Relaxed crystal structures

Sr(N3)Br (P21/m), relaxed in HSE06:
{"group": "P2_1/m", "cell": {"a": 5.525, "b": 4.351, "c": 7.841, "beta": 100.75}, "sites": [["Sr", "2e", 0.1804, 0.25, 0.2517], ["N", "2e", 0.1379, 0.25, 0.887], ["N", "2e", 0.3449, 0.25, 0.8702], ["N", "2e", 0.5489, 0.25, 0.8549], ["Br", "2e", 0.7374, 0.25, 0.4478]]}

CsSrBr3 (P4/mbm), relaxed in HSE06:
{"group": "P4/mbm", "cell": {"a": 8.284, "c": 6.086}, "sites": [["Sr", "2a", 0, 0, 0], ["Cs", "2c", 0, 0.5, 0.5], ["Br", "2b", 0, 0, 0.5], ["Br", "4g", 0.1847, 0.6847, 0]]}

CsSrF3 (Pm-3m), relaxed in HSE06:
{"group": "Pm-3m", "cell": {"a": 4.791}, "sites": [["Cs", "1a", 0, 0, 0], ["Sr", "1b", 0.5, 0.5, 0.5], ["F", "3c", 0, 0.5, 0.5]]}

SrHfO3 (Pm-3m), relaxed in HSE06:
{"group": "Pm-3m", "cell": {"a": 4.12}, "sites": [["Sr", "1a", 0, 0, 0], ["Hf", "1b", 0.5, 0.5, 0.5], ["O", "3c", 0, 0.5, 0.5]]}

SrCO3 (R3m), relaxed in HSE06:
{"group": "R3m", "cell": {"a": 5.126, "c": 8.641}, "sites": [["Sr", "3a", 0, 0, 0], ["C", "3a", 0, 0, 0.4477], ["O", "9b", 0.144, 0.856, 0.444]]}

LiSrF3 (R-3c), relaxed in HSE06:
{"group": "R-3c", "cell": {"a": 5.543, "c": 13.13}, "sites": [["Li", "6b", 0, 0, 0], ["Sr", "6a", 0, 0, 0.25], ["F", "18e", 0.4413, 0, 0.25]]}

Li2SrMgF6 (R3), relaxed in HSE06:
{"group": "R3", "cell": {"a": 5.378, "c": 14.116}, "sites": [["Mg", "3a", 0, 0, 0], ["Sr", "3a", 0, 0, 0.223], ["Li", "3a", 0, 0, 0.4798], ["Li", "3a", 0, 0, 0.6816], ["F", "9b", 0.428, -0.0112, 0.2584], ["F", "9b", 0.6053, -0.012, 0.7494]]}

Li2SrMgF6 (R3), relaxed in HSE06:
{"group": "R3", "cell": {"a": 5.42, "c": 13.57}, "sites": [["Mg", "3a", 0, 0, 0], ["Sr", "3a", 0, 0, 0.2581], ["Li", "3a", 0, 0, 0.4962], ["Li", "3a", 0, 0, 0.7944], ["F", "9b", 0.4439, 0.021, 0.2372], ["F", "9b", 0.6121, -0.0035, 0.7413]]}

Li2SrCaF6 (R3), relaxed in HSE06:
{"group": "R3", "cell": {"a": 5.505, "c": 13.536}, "sites": [["Li", "3a", 0, 0, 0.988], ["Sr", "3a", 0, 0, 0.2243], ["Li", "3a", 0, 0, 0.4858], ["Ca", "3a", 0, 0, 0.71], ["F", "9b", 0.4244, -0.0115, 0.2493], ["F", "9b", 0.5961, -0.0032, 0.7459]]}

Li2SrCaF6 (R32), relaxed in HSE06:
{"group": "R32", "cell": {"a": 5.503, "c": 12.942}, "sites": [["Sr", "3a", 0, 0, 0], ["Ca", "3b", 0, 0, 0.5], ["Li", "6c", 0, 0, 0.251], ["F", "9d", 0.4346, 0, 0], ["F", "9e", 0.5898, 0, 0.5]]}

Li2SrMgF6 (R-3), relaxed in HSE06:
{"group": "R-3", "cell": {"a": 5.142, "c": 16.803}, "sites": [["Li", "6c", 0, 0, 0.1894], ["Sr", "3a", 0, 0, 0], ["Mg", "3b", 0, 0, 0.5], ["F", "18f", 0.0053, 0.3267, 0.5647]]}

LiMgF3 (R3c), relaxed in HSE06:
{"group": "R3c", "cell": {"a": 5.025, "c": 13.723}, "sites": [["Li", "6a", 0, 0, 0], ["Mg", "6a", 0, 0, 0.2088], ["F", "18b", 0.0312, 0.352, 0.2818]]}

Li2SrBeF6 (F222), relaxed in HSE06:
{"group": "F222", "cell": {"a": 4.238, "b": 10.948, "c": 10.817}, "sites": [["Be", "4a", 0, 0, 0], ["Sr", "4c", 0.25, 0.25, 0.25], ["Li", "8f", 0, 0.336, 0], ["F", "16k", 0.2118, 0.08, 0.0862], ["F", "8h", 0.25, 0.25, 0.6163]]}

Li2SrMgF6 (P1), relaxed in HSE06:
{"group": "P1", "cell": {"a": 5.534, "b": 5.224, "c": 5.681, "alpha": 106.59, "beta": 101.95, "gamma": 116.89}, "sites": [["Li", "1a", 0, 0, 0], ["Li", "1a", 0.1434, 0.3235, 0.6115], ["Sr", "1a", 0.7151, 0.5174, 0.321], ["Mg", "1a", 0.5093, 0.0978, 0.6675], ["F", "1a", 0.2104, 0.6545, 0.5384], ["F", "1a", 0.2894, 0.2216, 0.8775], ["F", "1a", 0.2453, 0.0996, 0.3535], ["F", "1a", 0.7605, 0.1516, 0.9937], ["F", "1a", 0.7384, 1.025, 0.4666], ["F", "1a", 0.7621, 0.5671, 0.7746]]}

Li2SrCaF6 (Cm), relaxed in HSE06:
{"group": "Cm", "cell": {"a": 7.649, "b": 7.775, "c": 5.412, "beta": 134.34}, "sites": [["Li", "4b", 0, 0.2483, 0], ["Sr", "2a", 0.4905, 0, 0.492], ["Ca", "2a", 0.0235, 0, 0.5453], ["F", "2a", 0.6116, 0, 0.1108], ["F", "2a", 0.9191, 0, 0.8762], ["F", "4b", 0.2316, 0.19, 0.4917], ["F", "4b", 0.2437, 0.2029, 0.9852]]}

Li2SrBeF6 (P1), relaxed in HSE06:
{"group": "P1", "cell": {"a": 5.757, "b": 4.812, "c": 6.148, "alpha": 103.48, "beta": 102.36, "gamma": 125.31}, "sites": [["Li", "1a", 0, 0, 0], ["Li", "1a", 0.2643, 0.3625, 0.6609], ["Sr", "1a", 0.7279, 0.4663, 0.3222], ["Be", "1a", 0.6337, 0.1094, 0.7148], ["F", "1a", 0.2834, 0.7467, 0.5991], ["F", "1a", 0.3449, 0.3351, 0.9646], ["F", "1a", 0.1556, 0.0485, 0.3107], ["F", "1a", 0.7835, 0.1678, 0.9797], ["F", "1a", 0.7836, 0.0392, 0.548], ["F", "1a", 0.7079, 0.4838, 0.7291]]}
